Relaxed structures from a DFT study of interstitial F at the Σ3 (111)[1-10] symmetric tilt grain boundary in CsCl-type RuAl

They can include metastable forms and reference structures, such as a clean host or a free molecule. Learned potentials proposed many of the starting structures, and made any amorphous part.

A bicrystal and its third vector (Al56FRu56), relaxed in r2SCAN:
113
Lattice="8.4373 0 0 4.2186 7.3069 0 -0.0001 0 24.9913" pbc="T T T"
Al 4.219 1.221 0
Al 8.437 1.218 0
Al 6.325 4.87 0
Al 10.55 4.87 0
Ru 2.11 0 1.16
Ru 6.327 0 1.16
Ru 4.219 3.653 1.161
Ru 8.437 3.654 1.16
Al 2.11 2.436 1.957
Al 6.327 2.436 1.957
Al 4.219 6.088 1.957
Al 8.437 6.089 1.962
Ru 4.218 1.216 2.609
Ru 8.437 1.218 2.605
Ru 6.329 4.872 2.609
Ru 10.545 4.872 2.609
Al 2.109 0 3.753
Al 6.328 0 3.753
Al 4.218 3.654 3.753
Al 8.437 3.654 3.754
Ru 2.109 2.436 4.485
Ru 6.328 2.436 4.485
Ru 4.218 6.089 4.485
Ru 8.437 6.089 4.49
Al 4.219 1.22 5.365
Al 8.437 1.218 5.354
Al 6.327 4.871 5.365
Al 10.548 4.871 5.365
Ru 2.11 0 6.241
Ru 6.327 0 6.241
Ru 4.219 3.654 6.242
Ru 8.437 3.655 6.241
Al 2.111 2.437 7.118
Al 6.326 2.437 7.118
Al 4.218 6.087 7.118
Al 8.437 6.09 7.126
Ru 4.218 1.218 7.997
Ru 8.437 1.218 7.974
Ru 6.328 4.872 7.997
Ru 10.546 4.872 7.997
Al 2.105 0.003 8.73
Al 6.332 0.003 8.73
Al 8.437 3.649 8.73
Al 4.218 3.654 8.734
Ru 2.091 2.426 9.872
Ru 6.345 2.426 9.872
Ru 4.219 6.111 9.872
Ru 8.438 6.09 9.888
Al 4.218 1.235 10.52
Al 8.437 1.219 10.499
Al 6.313 4.864 10.52
Al 10.562 4.863 10.52
Ru 4.219 3.654 11.32
Ru 8.437 3.709 11.328
Ru 6.374 7.28 11.327
Ru 10.499 7.28 11.327
F 8.437 1.214 12.494
Al 2.204 2.492 12.496
Al 6.234 2.491 12.495
Al 4.218 5.978 12.495
Al 8.437 6.091 12.496
Ru 4.219 3.654 13.672
Ru 8.437 3.709 13.664
Ru 6.374 7.281 13.664
Ru 10.499 7.28 13.665
Al 4.218 1.235 14.471
Al 8.437 1.219 14.494
Al 6.314 4.864 14.472
Al 10.561 4.863 14.472
Ru 2.091 2.426 15.119
Ru 6.345 2.426 15.119
Ru 4.218 6.11 15.119
Ru 8.437 6.09 15.104
Al 2.105 0.003 16.262
Al 6.332 0.003 16.262
Al 8.437 3.649 16.262
Al 4.218 3.654 16.258
Ru 4.218 1.218 16.994
Ru 8.437 1.218 17.017
Ru 6.328 4.872 16.994
Ru 10.546 4.872 16.994
Al 2.111 2.437 17.873
Al 6.326 2.437 17.873
Al 4.218 6.087 17.873
Al 8.437 6.089 17.865
Ru 2.11 0 18.75
Ru 6.327 0 18.751
Ru 4.218 3.654 18.75
Ru 8.437 3.655 18.751
Al 4.218 1.219 19.627
Al 8.437 1.218 19.638
Al 6.326 4.871 19.627
Al 10.548 4.871 19.627
Ru 2.109 2.436 20.506
Ru 6.328 2.436 20.506
Ru 4.218 6.089 20.506
Ru 8.437 6.089 20.501
Al 2.109 0 21.238
Al 6.327 0 21.238
Al 4.218 3.654 21.238
Al 8.437 3.654 21.238
Ru 4.218 1.216 22.382
Ru 8.437 1.218 22.386
Ru 6.329 4.872 22.382
Ru 10.545 4.872 22.382
Al 2.11 2.436 23.034
Al 6.326 2.436 23.034
Al 4.219 6.088 23.034
Al 8.437 6.089 23.029
Ru 2.109 0 23.831
Ru 6.327 0 23.831
Ru 4.219 3.653 23.831
Ru 8.437 3.654 23.831

A bicrystal and its third vector (Al28FRu28), relaxed in r2SCAN:
57
Lattice="4.2186 0 0 0 7.3069 0.0001 0.0003 0.0003 25.0281" pbc="T T T"
Al 0.001 1.227 0
Al 2.11 4.872 0
Ru 2.11 0.003 1.159
Ru 0.001 3.66 1.16
Al 2.11 2.441 1.953
Al 0.001 6.094 1.96
Ru 0.001 1.223 2.606
Ru 2.11 4.877 2.608
Al 2.11 0.004 3.751
Al 0.001 3.658 3.752
Ru 2.11 2.439 4.482
Ru 0.001 6.092 4.487
Al 0.001 1.223 5.349
Al 2.11 4.874 5.365
Ru 2.11 0.003 6.239
Ru 0.001 3.658 6.242
Al 2.11 2.443 7.114
Al 0.001 6.089 7.121
Ru 0.001 1.223 7.97
Ru 2.11 4.875 8.001
Al 2.11 0.008 8.728
Al 0.001 3.654 8.735
Ru 2.11 2.414 9.872
Ru 0.001 6.12 9.882
Al 0.001 1.249 10.479
Al 2.11 4.862 10.514
Ru 0.001 3.693 11.331
Ru 2.11 7.261 11.323
F 0.004 0.973 12.515
Al 2.111 2.644 12.514
Al 0 5.99 12.514
Ru 0.001 3.692 13.697
Ru 2.111 7.26 13.706
Al 0.001 1.249 14.55
Al 2.11 4.861 14.514
Ru 0.001 6.119 15.147
Ru 2.11 2.413 15.157
Al 2.11 0.007 16.301
Al 0.001 3.654 16.293
Ru 2.11 4.874 17.027
Ru 0.001 1.222 17.059
Al 2.11 2.442 17.914
Al 0.001 6.088 17.907
Ru 2.11 0.002 18.789
Ru 0.001 3.657 18.787
Al 0.001 1.222 19.679
Al 2.11 4.873 19.663
Ru 2.11 2.438 20.547
Ru 0.001 6.091 20.541
Al 2.11 0.003 21.277
Al 0.001 3.657 21.276
Ru 0.001 1.222 22.423
Ru 2.11 4.877 22.42
Al 2.11 2.441 23.075
Al 0.001 6.093 23.069
Ru 2.11 0.003 23.869
Ru 0.001 3.659 23.869

A bicrystal and its third vector (Al14FRu14), relaxed in r2SCAN:
29
Lattice="4.2186 0 -0.0005 2.1093 3.6534 0.0051 -0.0032 0.0364 25.1798" pbc="T T T"
Al 4.209 1.232 0.007
Ru 2.101 0.013 1.167
Al 2.102 2.448 1.965
Ru 4.211 1.23 2.616
Al 2.103 0.01 3.762
Ru 2.104 2.445 4.491
Al 4.213 1.228 5.359
Ru 2.104 0.01 6.253
Al 2.105 2.444 7.127
Ru 4.212 1.229 7.982
Al 4.213 3.663 8.754
Ru 2.1 2.445 9.905
Al 4.202 1.247 10.448
Ru 4.219 3.66 11.361
F 4.386 0.927 12.373
Al 2.093 2.534 12.623
Ru 2.12 0.059 13.834
Al 4.202 1.312 14.745
Ru 2.09 2.527 15.297
Al 2.092 0.089 16.443
Ru 4.202 1.306 17.215
Al 2.095 2.522 18.069
Ru 2.094 0.087 18.941
Al 4.203 1.305 19.837
Ru 2.094 2.522 20.704
Al 2.094 0.088 21.433
Ru 4.202 1.306 22.58
Al 2.093 2.524 23.23
Ru 2.093 0.089 24.028
